Relaxed structures from a DFT study of interstitial H in amorphous Ga-Zn oxide (Ga:Zn = 1:5)

They can include metastable forms and reference structures, such as a clean host or a free molecule. Learned potentials proposed many of the starting structures, and made any amorphous part.

A periodic cell (Ga12HO78Zn60, charge +1), relaxed in r2SCAN:
151
Lattice="12.3414 0 0 0 12.3414 0 0 0 12.3414" pbc="T T T"
Zn 3.46 7.592 0.016
Zn 6.349 2.63 0.257
Zn 3.15 10.265 0.314
Ga 0.217 11.659 0.252
Zn 2.897 2.841 0.543
O 0.928 3.742 0.518
O 4.904 3.823 0.694
Zn 6.358 11.045 0.738
O 8.113 2.222 0.819
Zn 11.875 8.275 0.8
O 4.469 11.634 0.782
Ga 1.543 5.44 1.004
Zn 8.643 8.254 0.969
O 9.389 11.896 1.033
Zn 9.163 3.868 1.263
O 12.29 0.701 1.427
O 0.188 6.585 1.407
O 6.863 9.207 1.401
O 12.331 10.179 1.391
Ga 6.197 7.434 1.519
O 2.839 8.75 1.478
O 7.804 6.573 1.644
Zn 0 2.69 1.859
Ga 8.361 0.786 1.975
O 10.222 8.643 1.952
Zn 10.426 10.603 2.071
O 2.943 2.014 2.203
Zn 4.542 4.964 2.215
O 10.861 3.802 2.369
O 6.846 12.167 2.435
O 2.599 5.18 2.498
Zn 1.456 9.765 2.592
Zn 1.606 0.773 2.699
Zn 11.517 5.608 2.723
Zn 4.149 11.737 2.727
O 4.98 6.928 2.793
O 8.206 3.956 3.132
Zn 11.166 0.606 3.238
Zn 3.836 8.512 3.231
Zn 6.933 10.049 3.263
O 2.238 11.447 3.279
Zn 8.214 5.9 3.383
O 4.958 10.102 3.54
O 9.249 1.23 3.553
O 0.243 1.794 3.688
Zn 3.736 2.633 3.84
Ga 9.996 8.176 3.777
Zn 9.767 3.115 3.919
O 5.002 4.11 3.879
O 10.086 6.309 3.897
O 10.505 11.293 3.914
O 8.302 8.806 4.048
O 4.448 0.776 4.189
O 2.165 8.959 4.244
Zn 6.413 0.575 4.345
Ga 2.224 5.231 4.331
Zn 6.797 3.666 4.426
O 0.445 5.806 4.426
Zn 5.171 6.076 4.682
O 11.424 8.66 4.78
Zn 0.761 7.739 4.89
H 4.109 0.334 5.029
O 7.034 5.814 4.967
O 2.365 3.516 5.081
O 7.09 11.195 5.073
Zn 8.993 12.101 5.111
Zn 0.441 2.83 5.242
O 3.39 6.314 5.246
Zn 2.264 10.808 5.187
O 6.614 2.114 5.519
O 10.852 3.344 5.487
Zn 11.004 5.385 5.509
Zn 5.157 10.417 5.523
Zn 11.291 10.444 5.496
Zn 8.003 9.577 5.8
O 5.197 8.618 6.144
O 3.761 11.588 6.226
O 0.634 11.042 6.319
Zn 3.406 7.936 6.412
Ga 7.662 6.409 6.587
O 9.62 10.551 6.55
O 8.806 0.901 6.725
O 9.33 5.694 6.745
O 1.478 7.948 6.718
Zn 10.277 2.162 6.954
Zn 2.738 3.194 7.02
O 0.912 2.259 7.051
O 7.948 8.177 7.135
Ga 7.159 1.646 7.223
O 11.988 5.323 7.334
Zn 0.55 0.338 7.365
Zn 1.32 6.279 7.619
Zn 0.63 9.486 7.569
O 6.268 5.969 7.741
Zn 9.602 8.931 7.846
Zn 4.277 0.162 7.899
Zn 5.847 8.127 7.9
O 6.199 0.368 8.139
O 11.087 0.659 8.056
O 2.563 4.843 8.125
Zn 0.048 3.541 8.219
Ga 10.31 5.259 8.186
Zn 9.435 11.891 8.195
O 3.623 2.031 8.302
Zn 4.33 5.657 8.316
O 3.903 7.531 8.359
O 11.403 8.674 8.441
O 7.562 2.914 8.53
O 10.379 3.451 8.506
Zn 6.852 4.582 9.039
O 1.529 9.864 9.214
O 1.191 0.444 9.293
O 9.309 10.215 9.331
O 1.196 6.861 9.604
Zn 2.636 8.317 9.555
Zn 2.053 2.138 9.663
Zn 9.163 2.423 9.658
O 10.44 6.251 9.718
O 6.317 8.702 9.667
Zn 4.745 2.597 9.817
O 4.953 4.532 9.836
Ga 11.843 7.494 9.804
O 3.961 11.668 9.813
O 8.77 0.54 9.939
Zn 11.679 0.896 9.902
Zn 6.865 0.26 9.998
O 0.734 3.618 10.033
Ga 2.122 11.356 10.008
Zn 1.949 5.125 10.141
Zn 10.954 10.016 10.297
Zn 5.069 10.063 10.335
Zn 7.91 9.622 10.441
O 7.595 5.495 10.548
Zn 6.656 7.177 10.781
O 5.853 1.57 11.069
O 10.669 2.093 11.066
O 3.578 9.077 11.113
O 3.205 2.099 11.189
Ga 9.217 6.096 11.155
O 6.674 10.972 11.173
O 11.392 11.669 11.165
O 11.562 8.494 11.29
O 8.549 7.877 11.428
Zn 11.647 3.705 11.521
Zn 4.229 0.47 11.58
Zn 4.74 5.12 11.629
Zn 9.68 0.418 11.676
O 2.721 5.785 11.901
O 1.89 11.522 11.854
O 10.078 4.847 12.168
O 5.358 6.916 12.261

A periodic cell (Ga12HO78Zn60, charge +1), relaxed in HSE06:
151
Lattice="12.3414 0 0 0 12.3414 0 0 0 12.3414" pbc="T T T"
Zn 3.467 7.595 0.023
Zn 6.341 2.625 0.257
Zn 3.151 10.263 0.299
Ga 0.217 11.652 0.253
Zn 2.893 2.844 0.545
O 0.93 3.748 0.52
O 4.9 3.828 0.691
Zn 6.35 11.036 0.735
O 8.101 2.23 0.837
Zn 11.867 8.272 0.793
O 4.465 11.629 0.78
Ga 1.541 5.442 1.006
Zn 8.633 8.243 0.981
O 9.399 11.91 1.042
Zn 9.164 3.869 1.264
O 12.298 0.697 1.422
O 0.191 6.584 1.407
O 6.855 9.202 1.404
O 12.333 10.176 1.389
Ga 6.193 7.434 1.524
O 2.842 8.759 1.477
O 7.793 6.575 1.66
Zn 0.008 2.694 1.863
O 10.22 8.644 1.946
Ga 8.361 0.789 1.976
Zn 10.429 10.6 2.072
O 2.938 2.013 2.204
Zn 4.533 4.959 2.217
O 10.864 3.804 2.362
O 6.852 12.168 2.427
O 2.59 5.174 2.499
Zn 1.465 9.771 2.593
Zn 1.602 0.772 2.698
Zn 11.52 5.611 2.731
Zn 4.151 11.735 2.73
O 4.973 6.93 2.786
O 8.212 3.962 3.148
Zn 11.159 0.612 3.217
Zn 3.834 8.524 3.229
Zn 6.935 10.058 3.263
O 2.24 11.451 3.276
Zn 8.219 5.898 3.396
O 9.25 1.231 3.547
O 4.963 10.105 3.543
O 0.239 1.792 3.683
Zn 3.732 2.631 3.841
Ga 10.004 8.18 3.77
Zn 9.774 3.11 3.91
O 5.003 4.109 3.875
O 10.089 6.319 3.899
O 10.513 11.302 3.91
O 8.316 8.817 4.038
O 4.451 0.776 4.191
O 2.166 8.965 4.248
Zn 6.41 0.574 4.349
Ga 2.224 5.228 4.331
Zn 6.796 3.675 4.434
O 0.451 5.806 4.428
Zn 5.169 6.073 4.666
O 11.429 8.665 4.767
Zn 0.767 7.743 4.895
H 4.113 0.329 5.022
O 7.03 5.819 4.975
O 2.364 3.518 5.079
O 7.096 11.198 5.071
Zn 8.997 12.097 5.115
Zn 0.441 2.825 5.238
O 3.388 6.307 5.242
Zn 2.257 10.82 5.187
O 6.624 2.116 5.519
O 10.855 3.345 5.485
Zn 10.999 5.381 5.514
Zn 5.155 10.42 5.525
Zn 11.293 10.445 5.483
Zn 8.011 9.571 5.791
O 5.194 8.631 6.157
O 3.764 11.597 6.218
O 0.63 11.042 6.324
Zn 3.412 7.92 6.418
O 9.62 10.552 6.543
Ga 7.665 6.407 6.59
O 8.808 0.908 6.722
O 1.48 7.944 6.72
O 9.322 5.68 6.755
Zn 10.272 2.17 6.957
O 0.905 2.262 7.049
Zn 2.728 3.193 7.024
O 7.96 8.17 7.123
Ga 7.163 1.65 7.221
O 11.982 5.328 7.339
Zn 0.542 0.34 7.374
Zn 1.318 6.277 7.625
Zn 0.638 9.481 7.571
O 6.271 5.967 7.738
Zn 9.604 8.949 7.845
Zn 4.284 0.17 7.895
Zn 5.848 8.111 7.901
O 6.204 0.376 8.135
O 11.082 0.663 8.06
O 2.563 4.84 8.126
Zn 0.048 3.548 8.219
Ga 10.309 5.255 8.186
Zn 9.433 11.898 8.194
O 3.619 2.031 8.305
Zn 4.33 5.652 8.325
O 3.9 7.521 8.363
O 11.404 8.679 8.447
O 7.565 2.917 8.523
O 10.382 3.454 8.51
Zn 6.851 4.583 9.041
O 1.541 9.865 9.208
O 1.188 0.438 9.297
O 9.31 10.219 9.335
O 1.186 6.858 9.606
Zn 2.632 8.313 9.554
Zn 2.054 2.126 9.669
Zn 9.163 2.42 9.658
O 10.437 6.253 9.71
O 6.322 8.696 9.664
Zn 4.732 2.599 9.827
O 4.956 4.531 9.843
Ga 11.838 7.493 9.798
O 3.956 11.661 9.812
O 8.768 0.543 9.946
Zn 11.673 0.883 9.904
Zn 6.865 0.267 9.999
O 0.738 3.612 10.03
Ga 2.122 11.353 10.005
Zn 1.937 5.127 10.141
Zn 10.957 10.011 10.296
Zn 5.072 10.055 10.332
Zn 7.905 9.622 10.432
O 7.605 5.499 10.539
Zn 6.669 7.179 10.793
O 5.848 1.569 11.072
O 10.673 2.09 11.068
Ga 9.221 6.096 11.147
O 3.582 9.068 11.11
O 3.202 2.09 11.196
O 6.668 10.968 11.169
O 11.393 11.662 11.171
O 11.562 8.485 11.284
O 8.556 7.87 11.436
Zn 11.645 3.703 11.514
Zn 4.231 0.461 11.57
Zn 4.733 5.126 11.633
Zn 9.691 0.42 11.678
O 1.881 11.509 11.846
O 2.715 5.792 11.906
O 10.075 4.85 12.16
O 5.362 6.916 12.266

A periodic cell (Ga12HO78Zn60, charge +1), relaxed in r2SCAN:
151
Lattice="12.3414 0 0 0 12.3414 0 0 0 12.3414" pbc="T T T"
Zn 3.48 7.596 0.005
Zn 6.354 2.626 0.265
Zn 3.152 10.269 0.333
Ga 0.225 11.683 0.279
Zn 2.871 2.825 0.543
O 0.912 3.804 0.501
O 4.872 3.78 0.708
Zn 6.358 11.037 0.724
O 8.111 2.214 0.834
Zn 11.849 8.277 0.795
O 4.466 11.642 0.786
Ga 1.542 5.48 1.008
Zn 8.637 8.245 0.973
O 9.417 11.91 1.037
Zn 9.215 3.829 1.301
O 0.182 6.614 1.432
O 6.856 9.193 1.384
O 12.323 10.177 1.386
O 12.316 0.716 1.461
Ga 6.199 7.422 1.536
O 2.86 8.735 1.474
O 7.808 6.567 1.659
Ga 8.349 0.766 1.979
Zn 0.244 2.73 2.015
O 10.211 8.643 1.954
Zn 10.423 10.597 2.077
Zn 4.513 4.952 2.217
O 2.532 2.296 2.294
O 10.954 3.753 2.401
O 6.868 12.095 2.413
O 2.598 5.275 2.51
Zn 1.446 9.696 2.555
Zn 11.518 5.592 2.726
Zn 1.612 0.703 2.798
O 4.992 6.909 2.809
Zn 4.198 11.73 2.753
O 8.251 3.951 3.147
Zn 11.134 0.605 3.176
Zn 3.843 8.481 3.234
Zn 6.964 10.075 3.234
O 2.258 11.372 3.24
Zn 8.222 5.893 3.394
O 4.976 10.065 3.537
O 9.23 1.236 3.552
O 0.228 1.668 3.819
Ga 9.995 8.181 3.78
Zn 3.717 2.587 3.851
Zn 9.816 3.098 3.927
O 5.002 4.081 3.861
O 10.092 6.315 3.903
O 10.47 11.296 3.914
O 4.411 0.794 4.088
O 8.303 8.828 4.051
O 2.155 8.915 4.229
Ga 2.224 5.238 4.342
Zn 6.293 0.596 4.373
Zn 6.808 3.637 4.396
O 0.441 5.801 4.442
Zn 5.17 6.011 4.68
O 11.425 8.681 4.777
Zn 0.738 7.722 4.902
O 7.037 5.808 4.973
O 2.359 3.533 5.103
Zn 2.184 10.741 5.118
O 7.076 11.232 5.081
Zn 8.97 12.145 5.089
Zn 0.452 2.823 5.275
O 3.407 6.304 5.269
H 3.931 0.049 5.46
O 6.6 2.13 5.543
O 10.867 3.356 5.511
Zn 11.005 5.388 5.522
Zn 5.215 10.414 5.479
Zn 11.274 10.468 5.489
Zn 8.021 9.609 5.797
O 5.137 8.7 6.228
O 3.758 11.678 6.168
O 0.648 11.034 6.317
Zn 3.397 7.915 6.439
Ga 7.659 6.419 6.59
O 9.621 10.558 6.568
O 8.813 0.91 6.728
O 1.469 7.941 6.722
O 9.335 5.725 6.761
Zn 10.287 2.16 6.958
Zn 2.741 3.217 7.033
O 0.932 2.261 7.089
O 7.924 8.197 7.126
Ga 7.169 1.652 7.229
Zn 0.557 0.34 7.364
O 11.986 5.324 7.353
Zn 1.316 6.276 7.638
Zn 0.603 9.471 7.571
O 6.271 5.977 7.754
Zn 5.846 8.13 7.928
Zn 9.588 8.931 7.851
Zn 4.312 0.22 7.992
O 6.228 0.343 8.133
O 11.098 0.654 8.056
O 2.566 4.849 8.15
Zn 0.038 3.541 8.238
Ga 10.307 5.263 8.199
Zn 9.441 11.892 8.197
O 3.636 2.056 8.324
Zn 4.332 5.656 8.342
O 3.898 7.523 8.386
O 11.387 8.644 8.425
O 10.366 3.453 8.504
O 7.546 2.903 8.557
Zn 6.859 4.587 9.045
O 1.531 9.863 9.198
O 1.202 0.44 9.294
O 9.31 10.212 9.344
O 1.183 6.863 9.62
Zn 2.622 8.311 9.568
Zn 2.051 2.14 9.672
Zn 9.163 2.43 9.669
O 10.444 6.23 9.746
O 6.324 8.678 9.697
Ga 11.827 7.494 9.807
O 3.955 11.656 9.801
O 8.788 0.539 9.943
Zn 11.686 0.907 9.902
Zn 4.75 2.619 9.852
O 4.965 4.542 9.861
Zn 6.888 0.26 10.005
O 0.738 3.603 10.043
Ga 2.109 11.345 10.02
Zn 1.928 5.125 10.162
Zn 5.074 10.046 10.343
Zn 10.938 10.037 10.331
Zn 7.915 9.603 10.451
O 7.609 5.465 10.57
Zn 6.67 7.147 10.803
O 5.859 1.561 11.073
O 10.67 2.107 11.062
O 3.571 9.091 11.115
O 3.206 2.08 11.207
Ga 9.226 6.071 11.187
O 6.672 10.967 11.161
O 11.411 11.688 11.177
O 11.56 8.507 11.286
O 8.559 7.858 11.435
Zn 4.24 0.454 11.572
Zn 11.662 3.686 11.59
Zn 9.7 0.44 11.687
Zn 4.721 5.108 11.658
O 2.727 5.801 11.9
O 1.893 11.519 11.863
O 10.089 4.846 12.222
O 5.364 6.896 12.276

A periodic cell (Ga12HO78Zn60, charge +1), relaxed in HSE06:
151
Lattice="12.3414 0 0 0 12.3414 0 0 0 12.3414" pbc="T T T"
Zn 3.486 7.599 0.012
Zn 6.345 2.621 0.266
Zn 3.156 10.268 0.317
Ga 0.224 11.671 0.275
Zn 2.868 2.835 0.541
O 0.913 3.809 0.502
O 4.867 3.787 0.704
Zn 6.349 11.028 0.723
Zn 11.842 8.273 0.788
O 4.463 11.639 0.785
O 8.097 2.22 0.855
Ga 1.539 5.482 1.011
Zn 8.625 8.234 0.986
O 9.433 11.925 1.047
Zn 9.213 3.832 1.303
O 0.183 6.612 1.431
O 6.848 9.185 1.388
O 12.327 10.171 1.384
O 12.321 0.705 1.452
Ga 6.195 7.42 1.542
O 2.863 8.745 1.472
O 7.796 6.567 1.675
Ga 8.35 0.767 1.981
Zn 0.242 2.728 2.007
O 10.209 8.644 1.95
Zn 10.429 10.593 2.079
Zn 4.503 4.945 2.221
O 2.546 2.279 2.286
O 10.955 3.758 2.393
O 6.876 12.091 2.403
O 2.587 5.264 2.512
Zn 1.458 9.707 2.556
Zn 11.522 5.596 2.735
Zn 1.6 0.703 2.787
O 4.982 6.91 2.803
Zn 4.201 11.731 2.758
Zn 11.127 0.612 3.16
O 8.255 3.956 3.16
Zn 3.841 8.493 3.231
Zn 6.963 10.083 3.234
O 2.259 11.38 3.241
Zn 8.227 5.891 3.406
O 9.229 1.235 3.55
O 4.979 10.068 3.542
O 0.221 1.677 3.804
Zn 3.715 2.582 3.849
Ga 10.002 8.184 3.775
Zn 9.822 3.096 3.918
O 5.003 4.079 3.859
O 10.095 6.324 3.906
O 10.479 11.305 3.909
O 8.317 8.839 4.041
O 4.416 0.791 4.096
O 2.156 8.924 4.233
Ga 2.224 5.234 4.343
Zn 6.291 0.599 4.388
Zn 6.807 3.65 4.408
O 0.447 5.803 4.446
Zn 5.167 6.007 4.664
O 11.428 8.683 4.768
Zn 0.743 7.727 4.906
O 7.034 5.812 4.981
O 2.358 3.532 5.101
Zn 2.179 10.754 5.118
O 7.077 11.233 5.083
Zn 8.972 12.142 5.092
Zn 0.452 2.815 5.27
O 3.405 6.296 5.266
H 3.939 0.047 5.453
O 6.614 2.135 5.549
O 10.867 3.356 5.508
Zn 11.003 5.384 5.528
Zn 5.214 10.415 5.48
Zn 11.274 10.468 5.478
Zn 8.027 9.603 5.788
O 5.134 8.712 6.242
O 3.761 11.686 6.161
O 0.642 11.034 6.32
Zn 3.404 7.899 6.443
Ga 7.662 6.416 6.593
O 9.62 10.56 6.56
O 8.814 0.916 6.727
O 1.472 7.937 6.725
O 9.329 5.714 6.771
Zn 10.282 2.168 6.962
Zn 2.731 3.214 7.035
O 0.923 2.262 7.087
O 7.936 8.189 7.115
Ga 7.175 1.659 7.232
Zn 0.548 0.34 7.374
O 11.982 5.329 7.358
Zn 1.315 6.275 7.643
Zn 0.613 9.466 7.573
O 6.274 5.974 7.75
Zn 9.589 8.948 7.849
Zn 5.847 8.112 7.927
Zn 4.318 0.226 7.991
O 6.231 0.356 8.133
O 11.092 0.657 8.06
Zn 0.041 3.549 8.238
O 2.565 4.845 8.15
Ga 10.309 5.259 8.199
Zn 9.438 11.898 8.195
O 3.633 2.054 8.325
Zn 4.332 5.65 8.349
O 3.896 7.512 8.388
O 11.389 8.656 8.435
O 10.372 3.455 8.508
O 7.554 2.91 8.553
Zn 6.857 4.589 9.048
O 1.546 9.866 9.19
O 1.199 0.434 9.298
O 9.308 10.216 9.346
O 1.175 6.862 9.621
Zn 2.62 8.309 9.565
Zn 2.052 2.129 9.676
Zn 9.168 2.427 9.67
O 10.442 6.233 9.739
O 6.326 8.672 9.693
Ga 11.822 7.493 9.802
O 3.952 11.651 9.797
Zn 11.681 0.893 9.904
Zn 4.735 2.62 9.861
O 4.967 4.54 9.867
Zn 6.888 0.267 10.008
O 8.786 0.542 9.951
O 0.743 3.599 10.041
Ga 2.111 11.344 10.017
Zn 1.918 5.128 10.162
Zn 5.076 10.04 10.338
Zn 10.943 10.029 10.322
Zn 7.908 9.603 10.443
O 7.616 5.473 10.562
Zn 6.68 7.153 10.816
O 5.853 1.562 11.076
O 10.675 2.103 11.063
O 3.576 9.082 11.111
O 3.202 2.071 11.211
Ga 9.227 6.074 11.178
O 6.666 10.965 11.159
O 11.411 11.678 11.178
O 11.558 8.499 11.28
O 8.564 7.854 11.444
Zn 4.242 0.446 11.565
Zn 11.659 3.686 11.584
Zn 9.711 0.439 11.689
Zn 4.717 5.116 11.66
O 2.721 5.807 11.906
O 1.884 11.505 11.854
O 10.082 4.848 12.211
O 5.367 6.897 12.281

A periodic cell (Ga12HO78Zn60, charge +1), relaxed in r2SCAN:
151
Lattice="12.3414 0 0 0 12.3414 0 0 0 12.3414" pbc="T T T"
Zn 6.365 2.609 0.274
Zn 3.163 10.279 0.341
Ga 0.253 11.736 0.348
O 0.951 3.855 0.408
Zn 2.884 2.822 0.57
O 4.857 3.75 0.727
Zn 6.399 11.037 0.72
Zn 11.863 8.284 0.812
O 4.506 11.634 0.769
O 8.127 2.214 0.85
Ga 1.569 5.509 0.992
Zn 8.662 8.231 0.976
O 9.415 11.902 1.012
Zn 9.254 3.812 1.325
O 0.197 6.617 1.437
O 6.888 9.191 1.387
O 12.326 10.201 1.406
Ga 6.224 7.425 1.542
O 2.878 8.731 1.469
O 12.313 0.742 1.587
O 7.826 6.557 1.668
Zn 0.294 2.706 1.849
Ga 8.386 0.76 1.986
O 10.228 8.642 1.962
Zn 10.412 10.604 2.073
Zn 4.53 4.972 2.216
O 2.346 2.347 2.329
O 11.076 3.682 2.441
O 6.899 12.094 2.422
O 2.612 5.277 2.502
Zn 1.458 9.678 2.55
Zn 11.568 5.567 2.742
Zn 4.224 11.705 2.732
O 5.013 6.908 2.813
Zn 1.604 0.698 2.984
O 8.309 3.954 3.151
Zn 3.853 8.478 3.237
Zn 6.989 10.055 3.246
O 2.312 11.336 3.205
Zn 11.164 0.572 3.325
Zn 8.249 5.902 3.408
O 5.003 10.051 3.535
O 9.272 1.235 3.555
Zn 3.696 2.603 3.838
O 5.02 4.066 3.842
Ga 10.017 8.177 3.789
Zn 9.853 3.087 3.938
O 10.127 6.302 3.894
O 10.381 11.227 3.924
O 4.408 0.82 4.018
O 8.306 8.778 4.069
O 2.163 8.902 4.225
Zn 6.286 0.585 4.341
Ga 2.234 5.245 4.338
O 0.308 1.113 4.351
Zn 6.832 3.626 4.379
O 0.462 5.813 4.447
Zn 5.191 5.998 4.683
O 11.436 8.678 4.796
Zn 0.75 7.729 4.928
O 7.056 5.781 4.98
O 2.354 3.529 5.088
Zn 2.157 10.749 5.097
O 7.077 11.219 5.083
Zn 8.951 12.128 5.098
Zn 0.492 2.75 5.256
O 3.431 6.291 5.269
H 3.925 0.057 5.461
O 6.616 2.11 5.519
O 10.934 3.343 5.492
Zn 11.039 5.383 5.527
Zn 5.216 10.41 5.478
Zn 11.278 10.476 5.495
Zn 8.036 9.594 5.804
O 5.161 8.696 6.233
O 3.766 11.685 6.156
O 0.658 10.987 6.343
Zn 3.426 7.904 6.449
Ga 7.675 6.41 6.598
O 9.625 10.545 6.596
O 8.832 0.91 6.721
O 1.508 7.94 6.737
O 9.353 5.718 6.761
Zn 10.322 2.148 6.936
Zn 2.752 3.231 7.043
O 0.976 2.275 7.124
O 7.938 8.187 7.143
Ga 7.18 1.64 7.213
Zn 0.573 0.352 7.301
O 12.002 5.331 7.354
Zn 0.608 9.452 7.599
Zn 1.328 6.28 7.656
O 6.29 5.972 7.765
Zn 5.872 8.136 7.937
Zn 9.614 8.918 7.865
Zn 4.319 0.222 7.999
O 11.123 0.653 8.045
O 6.24 0.332 8.124
Zn 0.046 3.546 8.221
O 2.597 4.863 8.153
Ga 10.326 5.273 8.204
Zn 9.476 11.881 8.197
O 3.663 2.062 8.331
Zn 4.356 5.67 8.363
O 3.925 7.54 8.408
O 11.404 8.531 8.362
O 7.548 2.891 8.545
O 10.374 3.453 8.478
Zn 6.877 4.576 9.052
O 1.218 0.431 9.28
O 1.475 9.846 9.269
O 9.386 10.198 9.378
Zn 9.18 2.42 9.634
O 1.2 6.858 9.64
Zn 2.626 8.316 9.578
Zn 2.066 2.131 9.665
O 6.357 8.675 9.71
O 10.488 6.181 9.787
Ga 11.838 7.491 9.815
O 3.95 11.644 9.799
O 8.809 0.533 9.929
Zn 11.716 0.911 9.889
Zn 4.76 2.623 9.862
O 4.988 4.544 9.88
Zn 6.905 0.263 9.995
O 0.755 3.604 10.019
Ga 2.1 11.342 10.041
Zn 1.947 5.12 10.169
Zn 5.1 10.048 10.348
Zn 7.95 9.602 10.447
Zn 10.97 10.069 10.426
O 7.638 5.447 10.579
Zn 6.702 7.135 10.806
O 10.687 2.12 11.043
O 5.873 1.558 11.073
O 3.588 9.109 11.116
O 3.208 2.073 11.226
Ga 9.248 6.051 11.21
O 6.704 10.968 11.153
O 11.451 11.736 11.231
O 11.58 8.505 11.298
O 8.588 7.841 11.44
Zn 11.671 3.721 11.528
Zn 4.249 0.446 11.56
Zn 9.713 0.461 11.68
Zn 4.733 5.099 11.678
O 2.766 5.821 11.895
O 1.906 11.554 11.895
O 10.119 4.841 12.266
O 5.396 6.888 12.282
Zn 3.52 7.61 12.336

A periodic cell (Ga12HO78Zn60, charge +1), relaxed in HSE06:
151
Lattice="12.3414 0 0 0 12.3414 0 0 0 12.3414" pbc="T T T"
Zn 3.524 7.612 0.004
Zn 6.359 2.607 0.275
Zn 3.166 10.277 0.324
Ga 0.249 11.718 0.336
O 0.951 3.856 0.414
Zn 2.882 2.834 0.565
O 4.854 3.759 0.722
Zn 6.388 11.028 0.721
Zn 11.855 8.278 0.804
O 4.5 11.633 0.771
O 8.115 2.219 0.87
Ga 1.565 5.506 0.996
Zn 8.65 8.219 0.991
O 9.426 11.912 1.02
Zn 9.255 3.811 1.327
O 0.199 6.614 1.438
O 6.878 9.184 1.391
O 12.33 10.193 1.402
Ga 6.218 7.423 1.549
O 2.882 8.74 1.468
O 12.318 0.731 1.562
O 7.812 6.558 1.684
Zn 0.304 2.698 1.856
Ga 8.385 0.759 1.987
O 10.226 8.64 1.958
Zn 10.417 10.597 2.071
Zn 4.52 4.966 2.22
O 2.358 2.336 2.321
O 11.081 3.681 2.435
O 6.903 12.092 2.414
O 2.602 5.267 2.505
Zn 1.469 9.687 2.549
Zn 4.227 11.705 2.739
Zn 11.573 5.567 2.751
O 5.003 6.909 2.808
Zn 1.595 0.692 2.963
O 8.315 3.957 3.162
Zn 3.851 8.49 3.234
Zn 6.988 10.063 3.246
O 2.314 11.341 3.208
Zn 11.156 0.574 3.295
Zn 8.255 5.898 3.418
O 5.006 10.053 3.541
O 9.268 1.233 3.552
Zn 3.693 2.599 3.837
O 5.022 4.064 3.839
Ga 10.023 8.179 3.783
Zn 9.861 3.081 3.93
O 10.13 6.31 3.897
O 10.392 11.236 3.915
O 4.411 0.819 4.028
O 8.319 8.788 4.058
O 2.163 8.911 4.229
O 0.293 1.161 4.298
Ga 2.235 5.24 4.341
Zn 6.284 0.589 4.354
Zn 6.833 3.637 4.39
O 0.469 5.814 4.453
Zn 5.189 5.993 4.668
O 11.436 8.677 4.791
Zn 0.755 7.734 4.93
O 7.054 5.785 4.987
O 2.356 3.53 5.09
Zn 2.158 10.756 5.099
O 7.079 11.221 5.083
Zn 8.955 12.127 5.1
Zn 0.488 2.752 5.262
O 3.43 6.284 5.267
H 3.931 0.054 5.453
O 6.63 2.115 5.524
O 10.928 3.349 5.496
Zn 11.035 5.381 5.534
Zn 5.218 10.41 5.481
Zn 11.276 10.475 5.483
Zn 8.043 9.588 5.795
O 3.77 11.691 6.15
O 5.155 8.708 6.249
O 0.652 10.994 6.339
Zn 3.431 7.889 6.453
Ga 7.679 6.407 6.6
O 9.623 10.548 6.586
O 8.832 0.916 6.721
O 1.508 7.936 6.74
O 9.348 5.71 6.773
Zn 10.316 2.156 6.944
Zn 2.745 3.227 7.045
O 0.967 2.276 7.126
O 7.948 8.18 7.132
Ga 7.187 1.648 7.216
Zn 0.564 0.351 7.32
O 11.998 5.338 7.362
Zn 0.621 9.452 7.596
Zn 1.329 6.279 7.661
O 6.293 5.968 7.76
Zn 5.874 8.117 7.937
Zn 9.612 8.938 7.864
Zn 4.328 0.227 7.997
O 6.244 0.345 8.125
O 11.117 0.655 8.051
Zn 0.05 3.556 8.227
O 2.595 4.858 8.155
Ga 10.327 5.267 8.206
Zn 9.469 11.888 8.194
O 3.66 2.06 8.332
Zn 4.356 5.661 8.37
O 3.922 7.526 8.409
O 11.404 8.573 8.395
O 7.558 2.899 8.54
O 10.381 3.455 8.487
Zn 6.875 4.578 9.055
O 1.216 0.427 9.286
O 1.504 9.853 9.251
O 9.37 10.206 9.377
Zn 9.183 2.419 9.639
O 1.193 6.858 9.64
Zn 2.627 8.313 9.576
Zn 2.067 2.122 9.67
O 6.357 8.667 9.707
O 10.482 6.19 9.777
Ga 11.836 7.489 9.812
O 3.951 11.642 9.796
O 8.805 0.537 9.937
Zn 11.709 0.896 9.893
Zn 4.747 2.624 9.872
O 4.99 4.54 9.885
Zn 6.905 0.268 9.999
O 0.76 3.6 10.022
Ga 2.106 11.343 10.037
Zn 1.937 5.124 10.17
Zn 5.101 10.04 10.343
Zn 7.941 9.601 10.443
Zn 10.976 10.055 10.394
O 7.645 5.454 10.572
Zn 6.712 7.14 10.821
O 10.693 2.112 11.048
O 5.869 1.56 11.077
O 3.594 9.098 11.114
O 3.207 2.063 11.229
Ga 9.25 6.053 11.202
O 6.695 10.966 11.152
O 11.448 11.716 11.224
O 11.579 8.498 11.292
Zn 11.67 3.714 11.53
O 8.592 7.837 11.451
Zn 4.254 0.439 11.554
Zn 9.724 0.453 11.68
Zn 4.728 5.108 11.678
O 2.758 5.825 11.902
O 1.896 11.537 11.883
O 10.111 4.842 12.255
O 5.398 6.888 12.289
